Relaxed structures: Fm-3m BaF2(111) on R-3m KLaO2(10-14)

7 cells of BaF2(111) on 4 of KLaO2(10-14), with [1-21] along [1-210]; the film is strained by −1.5% and −1.8% in the plane and +1.5% along its normal. The learned potential PET-MAD placed the film on the substrate, for up to three pairs of terminations. DFT then relaxed up to 6 Å on each side of the interface, with the rest of the substrate held and the rest of the film rigid, and the same atoms of each slab alone.

The interface (42 Ba, 84 F, 28 K, 28 La and 56 O atoms), relaxed in r2SCAN+rVV10:
238
Lattice="-7.4066 0 0 -3.7033 -15.0069 0 0 0 51.84" pbc="T T F"
K -7.402 -10.892 6.811
K -3.699 -10.892 6.811
K -7.402 -3.388 6.811
K -3.699 -3.388 6.811
O -9.26 -8.698 6.907
O -5.557 -8.698 6.907
O -5.557 -1.194 6.907
O -1.853 -1.194 6.907
La -7.407 -14.747 6.972
La -3.704 -14.747 6.972
La -7.407 -7.244 6.972
La -3.704 -7.244 6.972
O -9.259 -13.081 7.157
O -5.556 -13.081 7.157
O -5.556 -5.577 7.157
O -1.853 -5.577 7.157
O -7.405 -14.461 9.306
O -3.701 -14.461 9.306
O -7.404 -6.957 9.306
O -3.701 -6.957 9.306
La -9.261 -12.837 9.512
La -5.558 -12.837 9.512
La -5.558 -5.334 9.512
La -1.855 -5.334 9.512
K -9.257 -9.124 9.573
K -5.553 -9.124 9.573
K -5.553 -1.621 9.573
K -1.85 -1.621 9.573
O -7.408 -11.265 9.753
O -3.704 -11.265 9.753
O -7.408 -3.762 9.753
O -3.704 -3.762 9.753
O -9.258 -12.657 11.987
O -5.555 -12.657 11.987
O -5.555 -5.153 11.987
O -1.852 -5.153 11.987
K -7.407 -14.814 12.183
K -3.703 -14.814 12.183
La -7.407 -11.063 12.183
La -3.703 -11.063 12.183
K -7.407 -7.311 12.183
K -3.703 -7.311 12.183
La -7.407 -3.559 12.183
La -3.703 -3.559 12.183
O -9.258 -9.469 12.378
O -5.555 -9.469 12.378
O -5.555 -1.965 12.378
O -1.852 -1.965 12.378
O -7.407 -10.829 14.623
O -3.703 -10.829 14.623
O -7.407 -3.326 14.623
O -3.703 -3.326 14.623
K -9.258 -12.987 14.818
K -5.555 -12.987 14.818
La -9.258 -9.235 14.818
La -5.555 -9.235 14.818
K -5.555 -5.483 14.818
K -1.852 -5.483 14.818
La -5.555 -1.731 14.818
La -1.852 -1.731 14.818
O -7.407 -7.641 15.013
O -3.703 -7.641 15.013
O -7.407 -0.137 15.013
O -3.703 -0.137 15.013
O -9.258 -9.001 17.258
O -5.555 -9.001 17.258
O -5.555 -1.498 17.258
O -1.852 -1.498 17.258
La -7.407 -14.911 17.453
La -3.703 -14.911 17.453
K -7.407 -11.159 17.453
K -3.703 -11.159 17.453
La -7.407 -7.407 17.453
La -3.703 -7.407 17.453
K -7.407 -3.655 17.453
K -3.703 -3.655 17.453
O -9.258 -13.316 17.649
O -5.555 -13.316 17.649
O -5.555 -5.813 17.649
O -1.852 -5.813 17.649
O -7.415 -14.704 19.909
O -3.691 -14.701 19.905
O -7.392 -7.191 19.879
O -3.723 -7.192 19.908
K -9.253 -9.357 20.041
La -9.259 -13.109 20.115
La -5.553 -13.12 20.124
K -5.566 -9.349 20.079
La -5.567 -5.605 20.104
La -1.849 -5.607 20.112
K -1.862 -1.855 20.103
K -5.543 -1.844 20.105
O -7.393 -11.523 20.29
O -3.716 -11.471 20.345
O -7.395 -3.978 20.294
O -3.719 -4.003 20.381
O -5.525 -12.89 22.513
O -9.282 -12.83 22.534
O -1.809 -5.4 22.456
O -5.594 -5.396 22.564
La -7.414 -11.271 22.679
La -3.689 -11.177 22.693
O -9.223 -9.752 22.672
K -7.419 -7.59 22.676
La -3.711 -3.842 22.744
La -7.401 -3.717 22.688
K -3.701 -14.978 22.757
K -3.748 -7.556 22.752
K -3.691 -0.172 22.773
O -1.883 -2.356 22.927
O -5.527 -2.243 22.939
O -5.591 -9.76 22.995
F -3.463 -5.353 25.076
F -10.838 -14.056 25.214
F -7.184 -11.864 25.176
F -3.407 -9.841 25.227
F -7.156 -7.554 25.236
F -7.188 -3.442 25.245
F -3.421 -1.049 25.303
Ba -5.872 -9.703 25.925
Ba -5.879 -1.239 25.931
Ba -5.867 -13.976 26.083
Ba -2.167 -7.611 26.078
Ba -5.876 -5.489 26.06
Ba -2.193 -3.222 26.087
Ba -9.588 -11.94 26.153
F -8.358 -14.056 27.008
F -4.67 -11.853 27
F -8.353 -9.742 26.991
F -4.619 -7.6 26.958
F -8.402 -5.453 27
F -4.666 -3.328 26.98
F -0.919 -1.14 26.993
F -5.876 -14.019 28.732
F -5.88 -9.727 28.724
F -2.178 -7.603 28.712
F -5.883 -5.469 28.727
F -2.18 -3.294 28.742
F -5.878 -1.187 28.711
F -9.585 -11.895 28.761
Ba -8.355 -14.056 29.672
Ba -4.662 -11.871 29.68
Ba -8.338 -9.743 29.67
Ba -4.651 -7.608 29.67
Ba -8.356 -5.451 29.672
Ba -4.656 -3.31 29.669
Ba -0.931 -1.159 29.668
F -10.823 -14.031 30.606
F -7.12 -11.888 30.606
F -3.416 -9.744 30.606
F -7.12 -7.6 30.606
F -3.416 -5.456 30.606
F -7.12 -3.312 30.606
F -3.416 -1.168 30.606
F -8.35 -14.03 32.363
F -4.647 -11.887 32.363
F -8.35 -9.743 32.363
F -4.647 -7.599 32.363
F -8.35 -5.455 32.363
F -4.647 -3.311 32.363
F -0.944 -1.167 32.363
Ba -10.821 -14.031 33.288
Ba -7.117 -11.887 33.288
Ba -3.414 -9.743 33.288
Ba -7.117 -7.599 33.288
Ba -3.414 -5.456 33.288
Ba -7.118 -3.312 33.288
Ba -3.414 -1.168 33.288
F -5.885 -14.031 34.212
F -9.588 -11.888 34.212
F -5.885 -9.744 34.212
F -2.182 -7.6 34.212
F -5.885 -5.456 34.212
F -2.182 -3.312 34.212
F -5.885 -1.168 34.212
F -10.819 -14.03 35.969
F -7.116 -11.887 35.969
F -3.412 -9.743 35.969
F -7.116 -7.599 35.969
F -3.412 -5.455 35.969
F -7.116 -3.311 35.969
F -3.412 -1.167 35.969
Ba -5.883 -14.031 36.894
Ba -9.586 -11.887 36.894
Ba -5.883 -9.743 36.894
Ba -2.18 -7.599 36.894
Ba -5.883 -5.456 36.894
Ba -2.18 -3.312 36.894
Ba -5.883 -1.168 36.894
F -8.354 -14.031 37.819
F -4.651 -11.888 37.819
F -8.354 -9.744 37.819
F -4.651 -7.6 37.819
F -8.354 -5.456 37.819
F -4.651 -3.312 37.819
F -0.947 -1.168 37.819
F -5.881 -14.03 39.575
F -9.585 -11.887 39.575
F -5.881 -9.743 39.575
F -2.178 -7.599 39.575
F -5.881 -5.455 39.575
F -2.178 -3.311 39.575
F -5.881 -1.167 39.575
Ba -8.356 -14.031 40.512
Ba -4.652 -11.888 40.512
Ba -8.356 -9.744 40.512
Ba -4.652 -7.6 40.512
Ba -8.356 -5.456 40.512
Ba -4.652 -3.312 40.512
Ba -0.949 -1.168 40.512
F -10.823 -14.03 41.453
F -7.12 -11.886 41.453
F -3.416 -9.742 41.453
F -7.12 -7.598 41.453
F -3.416 -5.455 41.453
F -7.12 -3.311 41.453
F -3.416 -1.167 41.453
F -8.353 -14.032 43.171
F -4.649 -11.889 43.171
F -8.353 -9.745 43.171
F -4.649 -7.601 43.171
F -8.353 -5.457 43.171
F -4.649 -3.313 43.171
F -0.946 -1.169 43.171
Ba -10.824 -14.034 44.114
Ba -7.12 -11.89 44.114
Ba -3.417 -9.746 44.114
Ba -7.12 -7.602 44.114
Ba -3.417 -5.458 44.114
Ba -7.12 -3.314 44.114
Ba -3.417 -1.171 44.114
F -5.886 -14.03 44.984
F -9.589 -11.886 44.984
F -5.886 -9.743 44.984
F -2.183 -7.599 44.984
F -5.886 -5.455 44.984
F -2.183 -3.311 44.984
F -5.886 -1.167 44.984

The strained slab of Fm-3m BaF2(111) alone (42 Ba and 84 F atoms), relaxed in r2SCAN+rVV10:
126
Lattice="-7.4066 0 0 -3.7033 -15.0069 0 0 0 33.6" pbc="T T F"
F -10.825 -14.041 6.907
F -7.122 -11.899 6.907
F -3.42 -9.753 6.908
F -7.123 -7.611 6.907
F -3.419 -5.466 6.909
F -7.122 -3.323 6.908
F -3.419 -1.18 6.909
Ba -5.891 -14.043 7.777
Ba -9.595 -11.898 7.774
Ba -5.892 -9.754 7.778
Ba -2.189 -7.611 7.777
Ba -5.892 -5.466 7.776
Ba -2.189 -3.323 7.778
Ba -5.891 -1.179 7.778
F -8.361 -14.041 8.719
F -4.655 -11.899 8.72
F -8.361 -9.753 8.719
F -4.656 -7.61 8.72
F -8.36 -5.466 8.72
F -4.658 -3.323 8.72
F -0.952 -1.179 8.721
F -5.887 -14.039 10.437
F -9.591 -11.893 10.436
F -5.886 -9.751 10.438
F -2.184 -7.606 10.438
F -5.886 -5.463 10.438
F -2.184 -3.319 10.436
F -5.886 -1.176 10.437
Ba -8.358 -14.038 11.379
Ba -4.654 -11.894 11.378
Ba -8.358 -9.751 11.381
Ba -4.655 -7.607 11.38
Ba -8.359 -5.463 11.379
Ba -4.655 -3.32 11.38
Ba -0.953 -1.177 11.379
F -10.828 -14.038 12.315
F -7.125 -11.894 12.315
F -3.422 -9.75 12.315
F -7.125 -7.606 12.315
F -3.422 -5.463 12.315
F -7.125 -3.319 12.315
F -3.422 -1.175 12.315
F -8.356 -14.037 14.072
F -4.652 -11.893 14.072
F -8.356 -9.749 14.072
F -4.652 -7.605 14.072
F -8.356 -5.462 14.072
F -4.652 -3.318 14.072
F -0.949 -1.174 14.072
Ba -10.826 -14.037 14.997
Ba -7.123 -11.893 14.997
Ba -3.42 -9.75 14.997
Ba -7.123 -7.606 14.997
Ba -3.42 -5.462 14.997
Ba -7.123 -3.318 14.997
Ba -3.42 -1.174 14.997
F -5.891 -14.038 15.921
F -9.594 -11.894 15.921
F -5.891 -9.75 15.921
F -2.187 -7.606 15.921
F -5.891 -5.463 15.921
F -2.187 -3.319 15.921
F -5.891 -1.175 15.921
F -10.824 -14.037 17.678
F -7.121 -11.893 17.678
F -3.418 -9.749 17.678
F -7.121 -7.605 17.678
F -3.418 -5.462 17.678
F -7.121 -3.318 17.678
F -3.418 -1.174 17.678
Ba -5.889 -14.037 18.603
Ba -9.592 -11.893 18.603
Ba -5.889 -9.75 18.603
Ba -2.185 -7.606 18.603
Ba -5.889 -5.462 18.603
Ba -2.185 -3.318 18.603
Ba -5.889 -1.174 18.603
F -8.359 -14.038 19.528
F -4.656 -11.894 19.528
F -8.359 -9.75 19.528
F -4.656 -7.606 19.528
F -8.359 -5.463 19.528
F -4.656 -3.319 19.528
F -0.953 -1.175 19.528
F -5.887 -14.037 21.284
F -9.59 -11.893 21.284
F -5.887 -9.749 21.284
F -2.183 -7.605 21.284
F -5.887 -5.462 21.284
F -2.183 -3.318 21.284
F -5.887 -1.174 21.284
Ba -8.361 -14.038 22.221
Ba -4.658 -11.894 22.221
Ba -8.361 -9.75 22.221
Ba -4.658 -7.606 22.221
Ba -8.361 -5.463 22.221
Ba -4.658 -3.319 22.221
Ba -0.955 -1.175 22.221
F -10.828 -14.036 23.162
F -7.125 -11.892 23.162
F -3.422 -9.749 23.162
F -7.125 -7.605 23.162
F -3.422 -5.461 23.162
F -7.125 -3.317 23.162
F -3.422 -1.173 23.162
F -8.358 -14.039 24.88
F -4.655 -11.895 24.88
F -8.358 -9.751 24.88
F -4.655 -7.607 24.88
F -8.358 -5.463 24.88
F -4.655 -3.32 24.88
F -0.951 -1.176 24.88
Ba -10.829 -14.04 25.823
Ba -7.126 -11.896 25.823
Ba -3.423 -9.752 25.823
Ba -7.126 -7.609 25.823
Ba -3.423 -5.465 25.823
Ba -7.126 -3.321 25.823
Ba -3.423 -1.177 25.823
F -5.891 -14.037 26.693
F -9.595 -11.893 26.693
F -5.891 -9.749 26.693
F -2.188 -7.605 26.693
F -5.891 -5.461 26.693
F -2.188 -3.317 26.693
F -5.891 -1.174 26.693
